Relaxed structures from a DFT study of a vacancy of W next to interstitial H in WSe2 (P63/mmc); 2H polytype, at the measured lattice

They can include metastable forms, forms that only their symmetry keeps from distorting, and reference structures, such as a clean host or a free molecule. Many lattices were held, and may come from another functional. Learned potentials proposed many of the starting structures, and made any amorphous part.

A supercell with the defect (1 H, 48 Se and 23 W atoms, charge -1), relaxed in r2SCAN:
72
Lattice="-9.846 5.6846 0 -9.846 -5.6846 0 3.282 0 12.96" pbc="T T T"
Se -14.777 0.913 1.533
Se -8.208 -4.726 1.571
Se -9.886 -1.933 1.558
Se -6.592 -1.89 1.576
Se -3.275 -1.894 1.595
Se -13.118 -1.848 1.553
Se -8.157 0.899 1.605
Se -1.707 0.9 1.617
Se -11.488 0.959 1.589
Se -4.922 1.038 1.569
Se -9.806 3.767 1.57
Se -6.567 3.825 1.565
W -9.863 -3.806 3.24
W -6.529 -3.809 3.245
W -8.219 -1.06 3.24
W -1.633 -1.063 3.242
W -14.76 -0.939 3.24
W -11.479 -0.949 3.239
W -13.184 1.876 3.247
W -9.812 1.882 3.239
W -6.519 1.95 3.232
W -3.34 1.99 3.236
W -8.195 4.756 3.24
H -4.95 -2.839 3.252
Se -8.211 -4.729 4.911
Se -13.118 -1.851 4.924
Se -9.885 -1.932 4.922
Se -6.6 -1.894 4.92
Se -3.255 -1.911 4.911
Se -8.152 0.902 4.869
Se -1.708 0.902 4.859
Se -11.481 0.955 4.893
Se -4.919 1.009 4.874
Se -9.802 3.765 4.912
Se -6.565 3.817 4.911
Se -14.778 0.907 4.956
Se -8.21 -0.952 8.048
Se -4.932 -0.95 8.049
Se -3.291 1.889 8.049
Se -9.858 -3.795 8.052
Se -6.571 -3.791 8.052
Se -14.78 -0.952 8.058
Se -11.497 -0.951 8.054
Se -1.651 -0.952 8.051
Se -13.139 1.894 8.051
Se -9.854 1.891 8.051
Se -6.573 1.89 8.051
Se -8.214 4.732 8.055
W -8.215 -4.742 9.718
W -13.139 -1.904 9.719
W -9.854 -1.9 9.717
W -6.573 -1.899 9.719
W -3.293 -1.898 9.719
W -14.779 0.944 9.723
W -11.498 0.946 9.717
W -8.218 0.943 9.72
W -4.932 0.943 9.718
W -1.652 0.943 9.723
W -9.858 3.785 9.721
W -6.576 3.784 9.723
Se -9.853 -3.793 11.389
Se -6.576 -3.794 11.388
Se -14.777 -0.953 11.387
Se -11.496 -0.952 11.382
Se -8.213 -0.951 11.384
Se -4.928 -0.952 11.39
Se -1.651 -0.951 11.39
Se -13.135 1.895 11.389
Se -9.855 1.893 11.389
Se -6.573 1.887 11.388
Se -3.29 1.889 11.391
Se -8.216 4.733 11.391

A supercell with the defect (1 H, 80 Se and 39 W atoms, charge -1), relaxed in PBEsol:
120
Lattice="6.564 -11.3692 0 3.282 0 12.96 -11.487 -8.5269 0" pbc="T T T"
Se -4.937 -16.183 1.533
Se -1.682 -16.081 1.575
Se -6.574 -13.276 1.576
Se -3.312 -13.25 1.584
Se -0.003 -13.261 1.575
Se 3.278 -13.265 1.571
Se -8.15 -10.453 1.609
Se -1.712 -10.439 1.607
Se 1.615 -10.429 1.569
Se 4.906 -10.447 1.573
Se -4.936 -10.319 1.582
Se -9.841 -7.607 1.572
Se -0.019 -7.595 1.573
Se 3.283 -7.595 1.581
Se -6.583 -7.51 1.555
Se -3.289 -7.511 1.56
Se 1.616 -4.758 1.575
Se -4.943 -4.711 1.567
Se -1.654 -4.724 1.568
Se 0.01 -1.904 1.567
W -4.929 -18.043 3.243
W -1.66 -17.981 3.241
W -6.522 -15.205 3.244
W -3.359 -15.186 3.245
W -0.019 -15.146 3.243
H -4.944 -14.193 3.248
W -8.192 -12.408 3.242
W -1.683 -12.391 3.244
W 1.643 -12.315 3.244
W 4.927 -12.336 3.243
W -9.833 -9.499 3.242
W -0.027 -9.491 3.243
W 3.26 -9.501 3.243
W -6.528 -9.373 3.24
W -3.338 -9.375 3.239
W -4.938 -6.59 3.242
W -1.643 -6.606 3.243
W 1.623 -6.65 3.242
W -3.296 -3.782 3.243
W -0.019 -3.787 3.242
Se -3.275 -18.975 4.912
Se -1.679 -16.085 4.91
Se -6.577 -13.279 4.912
Se -3.301 -13.263 4.919
Se -0.003 -13.263 4.913
Se 3.28 -13.266 4.916
Se -8.148 -10.452 4.875
Se -1.713 -10.44 4.876
Se 1.616 -10.428 4.919
Se 4.906 -10.447 4.912
Se -4.935 -10.34 4.879
Se -0.018 -7.596 4.913
Se 3.283 -7.593 4.904
Se -6.583 -7.511 4.926
Se -3.289 -7.513 4.924
Se 1.616 -4.759 4.909
Se -4.942 -4.712 4.919
Se -1.653 -4.723 4.918
Se 0.012 -1.904 4.918
Se -4.937 -16.185 4.954
Se -1.637 -17.999 8.046
Se -3.278 -15.152 8.044
Se 0.004 -15.153 8.045
Se 3.29 -15.154 8.049
Se -4.915 -12.314 8.042
Se -1.638 -12.313 8.042
Se 1.648 -12.313 8.048
Se -6.554 -9.473 8.039
Se -3.277 -9.472 8.04
Se 0.005 -9.473 8.047
Se -4.917 -6.628 8.045
Se -1.631 -6.629 8.048
Se 1.654 -6.63 8.048
Se 4.935 -6.628 8.046
Se 0.012 -3.787 8.049
Se 3.296 -3.791 8.043
Se 1.653 -0.949 8.049
Se 4.932 -12.314 8.051
Se 3.292 -9.472 8.051
Se 6.572 -9.473 8.053
W -1.636 -16.102 9.714
W 1.645 -16.102 9.716
W -3.275 -13.26 9.717
W 0.005 -13.259 9.717
W 3.288 -13.26 9.72
W -4.914 -10.418 9.713
W -1.636 -10.418 9.718
W 1.646 -10.42 9.718
W 4.931 -10.421 9.722
W 8.213 -10.422 9.719
W -6.557 -7.579 9.714
W -3.275 -7.579 9.715
W 0.009 -7.579 9.717
W 3.294 -7.577 9.72
W 6.574 -7.577 9.722
W -1.633 -4.734 9.717
W 1.653 -4.735 9.718
W 4.935 -4.735 9.718
W 0.01 -1.894 9.719
W 3.294 -1.895 9.718
Se -1.631 -17.998 11.384
Se -3.271 -15.151 11.392
Se 0.005 -15.152 11.388
Se 3.288 -15.157 11.388
Se -4.911 -12.312 11.391
Se -1.634 -12.312 11.39
Se 1.643 -12.316 11.393
Se 4.932 -12.317 11.39
Se -6.55 -9.472 11.386
Se -3.273 -9.472 11.39
Se 0.004 -9.473 11.392
Se 3.287 -9.474 11.389
Se 6.575 -9.473 11.391
Se -4.916 -6.629 11.384
Se -1.634 -6.632 11.385
Se 1.651 -6.632 11.387
Se 4.935 -6.628 11.391
Se 0.011 -3.79 11.387
Se 3.295 -3.788 11.388
Se 1.653 -0.947 11.389

A supercell with the defect (1 H, 80 Se and 39 W atoms, charge -1), relaxed in RPBE:
120
Lattice="6.564 -11.3692 0 3.282 0 12.96 -11.487 -8.5269 0" pbc="T T T"
Se -4.935 -16.181 1.513
Se 1.619 -10.428 1.549
Se -6.581 -7.518 1.535
Se -3.288 -7.518 1.539
Se -4.94 -4.714 1.546
Se -1.65 -4.726 1.548
Se 0.011 -1.906 1.549
Se -1.679 -16.083 1.555
Se -6.562 -13.27 1.559
Se -0.004 -13.262 1.553
Se 3.28 -13.266 1.55
Se -3.317 -13.247 1.563
Se -8.152 -10.456 1.589
Se -1.706 -10.438 1.583
Se 4.908 -10.447 1.555
Se -4.933 -10.34 1.566
Se -9.84 -7.609 1.552
Se -0.015 -7.594 1.552
Se 3.286 -7.591 1.562
Se 1.623 -4.757 1.558
W -4.926 -18.042 3.243
W -1.656 -17.985 3.24
W -6.519 -15.2 3.245
W -3.355 -15.183 3.243
W -0.017 -15.148 3.241
H -4.94 -14.2 3.247
W -8.185 -12.406 3.244
W -1.684 -12.388 3.24
W 1.643 -12.315 3.243
W 4.928 -12.337 3.244
W -9.832 -9.5 3.243
W -0.025 -9.49 3.242
W 3.263 -9.498 3.244
W -6.526 -9.383 3.238
W -3.337 -9.384 3.236
W -4.936 -6.596 3.24
W -1.642 -6.61 3.243
W 1.626 -6.649 3.244
W -3.293 -3.784 3.242
W -0.015 -3.789 3.244
Se -3.272 -18.976 4.933
Se -1.676 -16.086 4.927
Se -6.566 -13.276 4.936
Se -3.304 -13.258 4.935
Se -0.005 -13.263 4.929
Se 3.279 -13.268 4.935
Se -8.148 -10.453 4.896
Se -4.933 -10.366 4.885
Se -1.709 -10.439 4.895
Se 1.617 -10.428 4.938
Se 4.909 -10.446 4.933
Se -0.015 -7.595 4.933
Se 3.286 -7.591 4.925
Se -6.579 -7.52 4.944
Se -3.288 -7.522 4.942
Se 1.623 -4.758 4.931
Se -4.941 -4.715 4.936
Se -1.65 -4.727 4.937
Se 0.013 -1.905 4.939
Se -4.932 -16.181 4.973
Se -1.637 -17.996 8.026
Se -3.279 -15.15 8.023
Se 0.003 -15.15 8.027
Se 3.286 -15.152 8.032
Se -4.916 -12.311 8.021
Se -1.639 -12.31 8.023
Se 1.645 -12.311 8.03
Se 4.928 -12.312 8.032
Se -6.555 -9.471 8.018
Se -3.279 -9.47 8.021
Se 0.002 -9.471 8.029
Se 3.288 -9.47 8.031
Se 6.569 -9.472 8.031
Se -4.918 -6.625 8.029
Se -1.635 -6.627 8.03
Se 1.649 -6.628 8.028
Se 4.931 -6.626 8.025
Se 0.007 -3.785 8.029
Se 3.293 -3.788 8.021
Se 1.651 -0.947 8.027
W -1.638 -16.1 9.715
W 1.643 -16.1 9.72
W -3.277 -13.258 9.717
W 0.002 -13.257 9.719
W 3.285 -13.258 9.722
W -4.916 -10.417 9.713
W -1.638 -10.416 9.719
W 1.644 -10.418 9.72
W 4.929 -10.418 9.722
W 8.211 -10.42 9.717
W -6.559 -7.578 9.714
W -3.278 -7.578 9.717
W 0.007 -7.577 9.719
W 3.292 -7.575 9.719
W 6.572 -7.575 9.72
W -1.635 -4.732 9.719
W 1.651 -4.732 9.717
W 4.933 -4.733 9.716
W 0.008 -1.891 9.719
W 3.293 -1.893 9.716
Se -1.634 -17.996 11.404
Se 3.285 -15.155 11.41
Se -3.275 -15.149 11.411
Se 0.001 -15.149 11.411
Se -4.913 -12.311 11.411
Se -1.638 -12.309 11.412
Se 1.642 -12.313 11.415
Se 4.93 -12.313 11.411
Se -6.552 -9.472 11.406
Se -3.276 -9.47 11.412
Se 0.002 -9.471 11.414
Se 3.286 -9.471 11.411
Se 6.573 -9.471 11.411
Se -4.919 -6.628 11.407
Se -1.636 -6.629 11.407
Se 1.65 -6.628 11.407
Se 4.933 -6.626 11.41
Se 0.01 -3.786 11.408
Se 3.294 -3.787 11.407
Se 1.652 -0.946 11.408
